Relaxed structures: Pnma PtSi(100) on P63/mmc Mg(0001)

6 cells of PtSi(100) on 15 of Mg(0001), with [02-1] along [1-210]; the film is strained by +1.8% and −1.8% in the plane and +0.1% along its normal. The learned potential PET-MAD placed the film on the substrate, for up to three pairs of terminations. DFT then relaxed up to 6 Å on each side of the interface, with the rest of the substrate held and the rest of the film rigid, and the same atoms of each slab alone.

The interface (75 Mg, 60 Pt and 60 Si atoms), relaxed in r2SCAN+rVV10:
195
Lattice="-4.7126 -8.1625 0 10.9962 -8.1625 0 0 0 38.4" pbc="T T F"
Mg 3.142 -12.697 6.633
Mg 6.284 -12.697 6.633
Mg -1.571 -9.976 6.633
Mg 1.571 -9.976 6.633
Mg 4.713 -9.976 6.633
Mg 7.855 -9.976 6.633
Mg -3.142 -7.255 6.633
Mg 0 -7.255 6.633
Mg 3.142 -7.255 6.633
Mg 6.284 -7.255 6.633
Mg 9.425 -7.255 6.633
Mg -1.571 -4.534 6.633
Mg 1.571 -4.534 6.633
Mg 4.713 -4.534 6.633
Mg 0 -1.814 6.633
Mg 6.285 -14.512 9.249
Mg 1.572 -11.791 9.249
Mg 4.714 -11.791 9.249
Mg 7.856 -11.791 9.249
Mg -3.14 -9.07 9.249
Mg 0.001 -9.07 9.249
Mg 3.143 -9.07 9.249
Mg 6.285 -9.07 9.249
Mg 9.427 -9.07 9.249
Mg -1.57 -6.35 9.249
Mg 1.572 -6.35 9.249
Mg 4.714 -6.35 9.249
Mg 7.856 -6.35 9.249
Mg 0.001 -3.629 9.249
Mg 3.143 -3.629 9.249
Mg 3.142 -12.697 11.847
Mg 6.284 -12.697 11.847
Mg -1.571 -9.976 11.847
Mg 1.571 -9.976 11.847
Mg 4.713 -9.976 11.847
Mg 7.854 -9.976 11.847
Mg -3.142 -7.256 11.847
Mg 0 -7.256 11.847
Mg 3.142 -7.256 11.847
Mg 6.284 -7.256 11.847
Mg 9.425 -7.256 11.847
Mg -1.571 -4.535 11.847
Mg 1.571 -4.535 11.847
Mg 4.713 -4.535 11.847
Mg 0 -1.814 11.847
Mg 0.094 -3.585 14.217
Mg 7.781 -6.362 14.346
Mg 3.245 -3.552 14.346
Mg 4.675 -11.948 14.449
Mg 7.789 -11.775 14.368
Mg 3.206 -9.056 14.357
Mg 6.289 -9.093 14.371
Mg -0.016 -9.034 14.415
Mg 1.507 -6.445 14.444
Mg 4.59 -6.253 14.412
Mg 6.313 -14.548 14.47
Mg -1.6 -6.363 14.499
Mg 1.608 -11.813 14.624
Mg 9.443 -9.135 14.568
Mg -3.159 -9.041 14.579
Mg -1.374 -4.19 16.541
Mg 1.679 -4.521 16.572
Mg 5.978 -7.269 16.7
Mg 4.785 -10.202 16.762
Mg 1.68 -9.679 16.812
Mg 9.179 -7.067 16.846
Mg -1.554 -10.017 16.959
Mg 6.531 -12.665 17.065
Mg 7.831 -9.851 17.201
Mg 3.062 -7.071 17.205
Mg 0.107 -7.03 17.437
Mg 0 -1.588 17.386
Mg 4.61 -4.602 17.479
Mg 3.001 -12.503 17.626
Mg -2.892 -7.351 17.649
Si 3.753 -9.027 18.792
Si 1.61 -3.419 18.841
Si 5.82 -14.416 18.913
Si 0.284 -10.346 18.884
Si 7.24 -7.665 18.858
Si -1.805 -4.913 18.902
Pt 4.966 -7.032 19.399
Pt 1.569 -8.384 19.492
Pt 2.431 -5.592 19.547
Pt 7.026 -12.519 19.741
Pt 4.508 -11.107 19.666
Pt -1.858 -9.75 19.709
Pt -0.581 -2.971 19.667
Pt 3.648 -13.907 19.766
Pt 1.138 -12.434 19.814
Pt -4.386 -8.364 19.777
Pt -1.002 -7.004 19.832
Pt 7.916 -9.734 19.861
Si 5.72 -9.18 20.541
Si 2.371 -10.528 20.593
Si 0.291 -5.106 20.585
Si 3.632 -3.777 20.634
Si 9.17 -7.89 20.712
Si -3.168 -6.49 20.711
Si 3.002 -7.161 21.374
Si 5.099 -12.622 21.504
Si 8.505 -11.328 21.541
Si -0.378 -8.592 21.524
Si 6.416 -5.875 21.508
Si 0.906 -1.787 21.511
Pt 5.162 -7.754 22.416
Pt 4.306 -10.503 22.548
Pt 1.807 -9.086 22.456
Pt 2.225 -5.08 22.532
Pt -0.305 -3.695 22.517
Pt 3.088 -2.325 22.538
Pt 6.412 -15.977 22.602
Pt 7.267 -13.202 22.572
Pt 0.916 -11.89 22.608
Pt 7.728 -9.162 22.629
Pt -1.182 -6.458 22.619
Pt 8.599 -6.384 22.563
Si 1.02 -6.956 23.446
Si 4.391 -5.625 23.44
Si 3.095 -12.38 23.469
Si 6.467 -11.031 23.472
Si 9.898 -9.7 23.469
Si -2.405 -8.332 23.473
Si 5.825 -14.421 24.337
Si 0.326 -10.34 24.337
Si 3.73 -8.979 24.337
Si 7.134 -7.619 24.337
Si -1.768 -4.898 24.337
Si 1.636 -3.538 24.337
Pt 3.65 -13.871 25.283
Pt 7.054 -12.51 25.283
Pt -1.848 -9.79 25.283
Pt 1.556 -8.429 25.283
Pt 4.96 -7.069 25.283
Pt -0.539 -2.987 25.283
Pt 1.13 -12.482 25.351
Pt 4.534 -11.122 25.351
Pt 7.937 -9.761 25.351
Pt -4.368 -8.401 25.351
Pt -0.965 -7.041 25.351
Pt 2.439 -5.68 25.351
Si 2.358 -10.575 26.293
Si 5.762 -9.215 26.293
Si 9.165 -7.854 26.293
Si -3.14 -6.494 26.293
Si 0.264 -5.134 26.293
Si 3.667 -3.773 26.293
Si 5.087 -12.578 27.189
Si 8.491 -11.218 27.189
Si -0.411 -8.497 27.189
Si 2.993 -7.137 27.189
Si 6.396 -5.776 27.189
Si 0.898 -1.695 27.189
Pt 3.86 -14.475 28.047
Pt 7.263 -13.114 28.047
Pt -1.638 -10.393 28.047
Pt 1.765 -9.033 28.047
Pt 5.169 -7.673 28.047
Pt -0.329 -3.591 28.047
Pt 6.388 -15.867 28.137
Pt 0.89 -11.786 28.137
Pt 4.294 -10.426 28.137
Pt 7.697 -9.065 28.137
Pt -1.204 -6.345 28.137
Pt 2.199 -4.984 28.137
Si 3.073 -12.341 29.17
Si 6.477 -10.98 29.17
Si 9.88 -9.62 29.17
Si -2.425 -8.259 29.17
Si 0.979 -6.899 29.17
Si 4.382 -5.538 29.17
Si 5.828 -14.429 30.042
Si 0.33 -10.348 30.042
Si 3.733 -8.988 30.042
Si 7.137 -7.627 30.042
Si -1.765 -4.906 30.042
Si 1.639 -3.546 30.042
Pt 3.673 -13.965 30.865
Pt 7.077 -12.604 30.865
Pt -1.825 -9.883 30.865
Pt 1.578 -8.523 30.865
Pt 4.982 -7.163 30.865
Pt -0.516 -3.081 30.865
Pt 1.135 -12.468 30.972
Pt 4.538 -11.108 30.972
Pt 7.942 -9.747 30.972
Pt -4.363 -8.387 30.972
Pt -0.96 -7.026 30.972
Pt 2.444 -5.666 30.972
Si 2.377 -10.609 31.764
Si 5.781 -9.249 31.764
Si 9.185 -7.888 31.764
Si -3.121 -6.528 31.764
Si 0.283 -5.168 31.764
Si 3.687 -3.807 31.764

The strained slab of Pnma PtSi(100) alone (60 Pt and 60 Si atoms), relaxed in r2SCAN+rVV10:
120
Lattice="-4.7126 -8.1625 0 10.9962 -8.1625 0 0 0 25.92" pbc="T T F"
Si 5.841 -14.345 6.44
Si 0.344 -10.267 6.436
Si 3.751 -8.908 6.434
Si 7.153 -7.549 6.434
Si -1.748 -4.828 6.435
Si 1.655 -3.472 6.432
Pt 3.678 -13.831 7.263
Pt 7.088 -12.468 7.261
Pt -1.82 -9.753 7.259
Pt 1.589 -8.39 7.258
Pt 4.993 -7.03 7.26
Pt -0.504 -2.949 7.259
Pt 1.128 -12.316 7.441
Pt 4.533 -10.958 7.44
Pt 7.938 -9.597 7.44
Pt -4.37 -8.234 7.441
Pt -0.964 -6.879 7.439
Pt 2.441 -5.518 7.439
Si 2.374 -10.495 8.22
Si 5.778 -9.136 8.22
Si 9.179 -7.774 8.22
Si -3.124 -6.414 8.219
Si 0.28 -5.057 8.219
Si 3.681 -3.695 8.22
Si 5.072 -12.671 9.081
Si 8.476 -11.312 9.082
Si -0.424 -8.591 9.08
Si 2.979 -7.23 9.082
Si 6.383 -5.869 9.081
Si 0.885 -1.788 9.081
Pt 7.223 -13.253 10.132
Pt 1.726 -9.17 10.132
Pt 5.13 -7.81 10.132
Pt 8.533 -6.45 10.133
Pt -0.369 -3.728 10.131
Pt 3.035 -2.367 10.132
Pt 2.152 -5.124 10.25
Pt 6.341 -16.009 10.251
Pt 0.842 -11.927 10.251
Pt 4.246 -10.566 10.251
Pt 7.65 -9.207 10.251
Pt -1.252 -6.485 10.25
Si 3.04 -12.454 11.079
Si 6.444 -11.094 11.079
Si 9.848 -9.733 11.079
Si -2.457 -8.372 11.079
Si 0.946 -7.012 11.079
Si 4.349 -5.652 11.079
Si 5.824 -14.421 11.981
Si 0.326 -10.34 11.981
Si 3.73 -8.98 11.981
Si 7.133 -7.619 11.981
Si -1.768 -4.898 11.981
Si 1.635 -3.538 11.981
Pt 3.65 -13.871 12.927
Pt 7.054 -12.511 12.927
Pt -1.848 -9.79 12.927
Pt 1.556 -8.43 12.927
Pt 4.959 -7.069 12.927
Pt -0.539 -2.988 12.927
Pt 1.13 -12.483 12.995
Pt 4.533 -11.122 12.995
Pt 7.937 -9.762 12.995
Pt -4.368 -8.401 12.995
Pt -0.965 -7.041 12.995
Pt 2.439 -5.681 12.995
Si 2.358 -10.576 13.937
Si 5.761 -9.215 13.937
Si 9.165 -7.855 13.937
Si -3.14 -6.494 13.937
Si 0.263 -5.134 13.937
Si 3.667 -3.773 13.937
Si 5.087 -12.579 14.833
Si 8.491 -11.218 14.833
Si -0.411 -8.498 14.833
Si 2.993 -7.137 14.833
Si 6.396 -5.777 14.833
Si 0.898 -1.695 14.833
Pt 3.86 -14.475 15.691
Pt 7.263 -13.115 15.691
Pt -1.639 -10.394 15.691
Pt 1.765 -9.034 15.691
Pt 5.169 -7.673 15.691
Pt -0.33 -3.592 15.691
Pt 6.388 -15.868 15.782
Pt 0.89 -11.787 15.782
Pt 4.294 -10.426 15.782
Pt 7.697 -9.066 15.782
Pt -1.204 -6.345 15.782
Pt 2.199 -4.984 15.782
Si 3.073 -12.341 16.814
Si 6.477 -10.98 16.814
Si 9.88 -9.62 16.814
Si -2.425 -8.26 16.814
Si 0.978 -6.899 16.814
Si 4.382 -5.539 16.814
Si 5.828 -14.43 17.686
Si 0.33 -10.348 17.686
Si 3.733 -8.988 17.686
Si 7.137 -7.628 17.686
Si -1.765 -4.907 17.686
Si 1.639 -3.546 17.686
Pt 3.673 -13.965 18.509
Pt 7.076 -12.605 18.509
Pt -1.825 -9.884 18.509
Pt 1.578 -8.524 18.509
Pt 4.982 -7.163 18.509
Pt -0.516 -3.082 18.509
Pt 1.134 -12.468 18.617
Pt 4.538 -11.108 18.617
Pt 7.941 -9.748 18.617
Pt -4.364 -8.387 18.617
Pt -0.96 -7.027 18.617
Pt 2.443 -5.666 18.617
Si 2.377 -10.61 19.408
Si 5.781 -9.249 19.408
Si 9.184 -7.889 19.408
Si -3.121 -6.528 19.408
Si 0.283 -5.168 19.408
Si 3.686 -3.808 19.408
